Relaxed surfaces of SnPb11In6Te12I6 (P2)

Miller indices refer to the conventional cell with roughly a = 13.8 Å, b = 14.2 Å, c = 8.0 Å, beta = 125.0°. A slab's termination, or an adsorbate's site, needn't be the most stable one. Unless it was free, the lattice is the bulk crystal's, which may come from another functional.

A (001) slab (12 I, 12 In, 22 Pb, 2 Sn and 24 Te atoms), relaxed in r2SCAN+rVV10 with the first 36 atoms held:
72
Lattice="13.7816 0 0 0 14.2274 0 0 0 24.3328" pbc="T T F"
In 4.602 0.005 10.533
In 13.777 0.005 10.533
Te 2.299 2.407 10.533
Te 6.94 2.419 10.533
Te 11.44 2.419 10.533
Sn 9.19 4.428 10.533
Pb 13.77 4.506 10.511
I 2.299 7.103 10.533
I 6.88 7.125 10.536
I 11.5 7.125 10.53
Pb 0.001 9.729 10.534
Pb 4.597 9.729 10.533
Pb 9.19 9.721 10.533
Te 6.891 11.827 10.533
Te 11.488 11.827 10.533
Te 2.299 11.852 10.533
In 9.19 14.202 10.533
Pb 4.61 4.506 10.555
Pb 2.298 2.622 13.809
Pb 6.894 2.615 13.817
Pb 11.489 2.622 13.825
Te 0.003 4.72 13.817
Te 9.189 4.71 13.777
In 2.301 7.106 13.83
In 6.894 7.107 13.817
In 11.487 7.106 13.804
Te 0.003 9.501 13.817
Te 4.596 9.502 13.816
Te 9.192 9.502 13.818
Pb 2.299 11.6 13.813
Pb 6.894 11.599 13.817
Pb 11.488 11.6 13.821
I 0.003 14.224 13.817
I 4.596 14.222 13.816
I 9.192 14.222 13.818
Te 4.599 4.71 13.856
I 4.6 0.006 7.197
I 9.187 0 7.195
I 13.78 0.007 7.199
In 2.301 7.112 7.229
In 11.49 7.12 7.241
In 6.887 7.118 7.25
Te 0 4.716 7.391
Te 4.599 4.725 7.422
Te 0.006 9.505 7.403
Te 4.591 9.506 7.402
Te 9.19 9.504 7.402
Pb 2.304 2.636 7.473
Pb 6.894 2.641 7.472
Pb 11.48 2.633 7.472
Te 9.19 4.723 7.491
Pb 2.298 11.594 7.474
Pb 6.892 11.587 7.471
Pb 11.487 11.588 7.472
Sn 4.597 4.375 16.848
Pb 9.174 4.49 16.844
Te 2.345 2.402 16.938
Te 6.848 2.401 16.943
Te 11.488 2.404 16.948
Pb 0.017 4.487 16.878
Pb 0.011 9.738 16.878
Pb 4.597 9.729 16.878
Pb 9.182 9.736 16.879
Te 2.3 11.829 16.942
Te 6.895 11.829 16.944
Te 11.488 11.854 16.939
I 2.274 7.144 17.127
I 6.926 7.147 17.125
I 11.49 7.095 17.148
In 4.595 14.191 17.124
In 9.205 14.211 17.115
In 13.768 14.21 17.114

A (010) slab (6 I, 6 In, 11 Pb, 1 Sn and 12 Te atoms), relaxed in r2SCAN+rVV10 with the first 12 atoms held:
36
Lattice="8.0136 0 0 0.1165 11.2947 0 0 0 26.264" pbc="T T F"
Pb 4.007 0 11.706
Pb 1.377 3.767 11.707
Pb 6.753 7.527 11.707
Te 6.697 1.884 11.934
Te 1.433 9.411 11.934
Te 4.065 5.647 11.959
In 0 0 14.308
I 2.69 1.884 14.329
In 5.385 3.76 14.34
I 0.058 5.647 14.33
In 2.745 7.535 14.34
I 5.44 9.411 14.329
In 4.007 0 7.256
In 1.374 3.765 7.253
In 6.756 7.529 7.253
I 6.693 1.887 7.357
I 4.065 5.647 7.356
I 1.437 9.408 7.357
Te 2.69 1.884 9.548
Te 0.058 5.647 9.548
Te 5.44 9.411 9.548
Pb 0 0 9.772
Pb 5.38 3.768 9.778
Pb 2.751 7.527 9.778
Te 6.729 1.839 16.792
Te 4.065 5.647 16.787
Te 1.401 9.456 16.792
Pb 4.007 0 17.085
Pb 1.374 3.772 17.103
Pb 6.756 7.522 17.103
Sn 0 0 18.766
Pb 5.373 3.732 18.801
Pb 2.757 7.563 18.801
Te 2.662 1.858 19.096
Te 0.058 5.647 19.12
Te 5.468 9.437 19.096

A (33-1) slab (24 I, 24 In, 44 Pb, 4 Sn and 48 Te atoms), relaxed in r2SCAN+rVV10 with the first 72 atoms held:
144
Lattice="19.7025 0 0 0.0042 19.8079 0 0 0 24.7136" pbc="T T F"
Pb 3.288 9.93 10.55
Pb 16.419 9.929 10.549
Sn 6.57 19.792 10.51
Pb 0.021 0.05 10.554
Pb 13.111 0.03 10.574
Pb 9.848 9.93 10.551
Te 3.322 0.188 10.704
Te 9.81 0.185 10.707
Te 16.417 0.194 10.713
I 0.002 3.51 10.745
In 3.283 3.507 10.724
I 6.564 3.528 10.727
In 9.837 3.505 10.724
I 13.134 3.504 10.721
In 16.431 3.506 10.722
Te 3.284 6.825 10.739
Te 9.851 6.824 10.739
Te 16.418 6.824 10.741
Te 0.001 10.095 10.707
Te 6.568 10.111 10.725
Te 13.135 10.092 10.71
In 0.002 13.415 10.737
I 3.285 13.413 10.726
In 6.569 13.424 10.727
I 9.852 13.411 10.726
In 13.136 13.397 10.71
I 16.421 13.412 10.724
Te 6.569 16.784 10.728
Te 0.002 16.742 10.753
Te 13.137 16.718 10.795
Pb 0 6.983 10.893
Pb 6.568 6.988 10.899
Pb 13.135 6.988 10.898
Pb 3.278 16.896 10.904
Pb 9.853 16.892 10.898
Pb 16.429 16.898 10.902
Pb 3.283 6.733 13.849
Pb 9.854 6.734 13.849
Sn 13.136 16.596 13.809
Pb 16.414 6.733 13.85
Pb 19.682 16.642 13.874
Pb 6.591 16.662 13.853
In 3.295 0.31 14.022
I 6.568 0.314 14.045
In 9.849 0.311 14.024
I 13.13 0.332 14.026
In 16.403 0.309 14.023
I 19.7 0.308 14.021
Te 3.282 3.628 14.04
Te 9.85 3.629 14.039
Te 16.417 3.628 14.039
Te 6.567 6.898 14.007
Te 13.134 6.915 14.025
Te 19.702 6.896 14.009
I 3.284 10.216 14.024
In 6.568 10.218 14.036
I 9.851 10.216 14.025
In 13.135 10.227 14.027
I 16.418 10.215 14.025
In 19.702 10.201 14.01
Te 13.135 13.587 14.027
Te 3.285 16.805 14.012
Te 9.892 16.799 14.004
Te 16.381 16.797 14.006
Te 6.568 13.546 14.053
Te 19.703 13.522 14.095
Pb 6.566 3.786 14.192
Pb 13.134 3.791 14.198
Pb 19.701 3.792 14.197
Pb 3.292 13.702 14.202
Pb 9.844 13.7 14.204
Pb 16.419 13.696 14.198
Te 13.147 0.196 7.539
Te 0.022 0.266 7.524
Te 3.181 3.399 7.515
Te 9.802 3.415 7.502
Te 16.386 3.419 7.517
In 3.267 6.674 7.486
I 6.55 6.734 7.54
In 9.856 6.663 7.487
I 13.127 6.739 7.548
In 16.44 6.658 7.486
Te 3.296 10.11 7.517
Te 9.863 10.108 7.518
Te 16.434 10.113 7.517
Te 6.538 13.321 7.512
Te 13.107 13.321 7.502
Te 19.676 13.342 7.53
In 6.576 16.549 7.472
I 3.271 16.643 7.536
I 9.841 16.641 7.533
In 13.142 16.558 7.532
I 16.403 16.645 7.538
In 19.702 16.566 7.51
Te 6.578 0.189 7.589
Sn 0.25 3.217 7.611
Pb 6.773 3.271 7.597
Pb 13.358 3.266 7.569
I 19.695 6.781 7.563
Pb 3.464 13.168 7.577
Pb 10.033 13.167 7.575
Pb 16.604 13.173 7.576
Pb 3.338 0.331 7.671
Pb 9.921 0.355 7.671
Pb 16.462 0.37 7.673
Pb 0.048 10.26 7.669
Pb 6.618 10.261 7.682
Pb 13.185 10.259 7.668
Pb 3.233 3.458 17.082
Pb 9.802 3.46 17.081
Pb 16.369 3.458 17.081
Sn 19.629 13.306 17.057
Pb 6.483 13.369 17.092
Pb 13.087 13.395 17.075
Te 3.299 0.402 17.235
Te 9.876 0.402 17.24
Te 16.445 0.4 17.238
Pb 6.386 0.554 17.175
Pb 12.95 0.55 17.169
Pb 19.519 0.55 17.173
Te 6.55 3.619 17.225
Te 13.121 3.617 17.229
Te 19.687 3.629 17.233
I 3.287 6.988 17.201
I 9.857 6.988 17.202
I 16.426 6.984 17.207
In 19.692 7.051 17.25
Te 6.59 10.311 17.248
Te 13.16 10.33 17.231
Te 0.019 10.352 17.224
Pb 3.103 10.474 17.173
Pb 9.665 10.468 17.178
Pb 16.227 10.457 17.176
Te 3.245 13.524 17.226
Te 9.85 13.524 17.233
Te 16.462 13.509 17.223
I 0.004 16.921 17.187
I 6.578 16.892 17.19
I 13.147 16.892 17.187
In 6.557 7.057 17.259
In 13.124 7.068 17.273
In 3.263 16.97 17.264
In 9.864 16.969 17.261
In 16.41 16.964 17.264

A (011) slab (12 I, 12 In, 22 Pb, 2 Sn and 24 Te atoms), relaxed in r2SCAN+rVV10 with the first 30 atoms held:
72
Lattice="13.7816 0 0 4.5919 15.6701 0 0 0 26.3457" pbc="T T F"
Te 4.595 7.25 11.193
Te 9.188 7.251 11.193
Te 13.784 7.25 11.194
Te 6.891 15.103 11.202
Te 11.532 15.114 11.207
Te 16.032 15.114 11.207
Sn 9.19 1.268 12.049
Pb 4.61 1.329 12.102
Pb 13.77 1.348 12.061
Pb 6.891 9.157 12.07
Pb 11.486 9.155 12.073
Pb 16.08 9.154 12.077
I 2.299 3.697 13.17
I 6.88 3.715 13.182
I 11.5 3.717 13.176
I 4.595 11.538 13.173
I 9.188 11.537 13.172
I 13.784 11.536 13.173
Pb 4.597 6.081 14.27
Pb 9.19 6.074 14.267
Pb 13.783 6.081 14.271
Pb 6.89 13.926 14.266
Pb 11.486 13.916 14.271
Pb 16.081 13.919 14.281
Te 9.189 0.164 15.112
Te 6.891 7.986 15.15
Te 4.599 0.131 15.184
Te 13.785 0.156 15.153
Te 11.488 7.986 15.15
Te 16.081 8.008 15.16
I 2.332 6.63 7.218
I 11.459 6.616 7.23
I 4.593 14.481 7.2
Pb 13.781 8.599 8.434
Pb 2.221 0.852 8.5
Pb 11.579 0.852 8.489
Pb 9.253 8.744 8.522
Pb 4.523 8.781 8.535
Pb 6.885 1.001 8.58
Te 13.787 2.795 9.225
Te 4.628 2.852 9.319
Te 6.903 10.724 9.348
Te 11.453 10.665 9.286
Te 16.085 10.662 9.282
Te 9.153 2.81 9.368
In 6.9 5.004 10.048
In 2.32 5.088 9.989
In 9.144 12.821 10.004
In 11.467 5.06 10.052
In 13.79 12.769 10.141
In 4.606 12.853 10.071
In 2.292 2.449 16.22
In 11.461 2.406 16.271
In 4.624 10.194 16.318
In 9.176 10.21 16.349
In 6.947 2.419 16.373
In 13.752 10.165 16.36
Te 9.176 4.545 17.003
Te 4.622 4.578 17.052
Te 13.781 4.58 17.059
Te 6.974 12.431 17.054
Te 11.403 12.411 17.051
Te 16.066 12.458 17.114
Sn 9.194 14.227 17.729
Pb 6.818 6.502 17.826
Pb 11.565 6.465 17.815
Pb 13.849 14.412 17.825
Pb 2.299 6.645 17.911
Pb 4.495 14.4 17.86
I 11.479 0.758 19.14
I 4.613 8.633 19.121
I 13.753 8.621 19.125
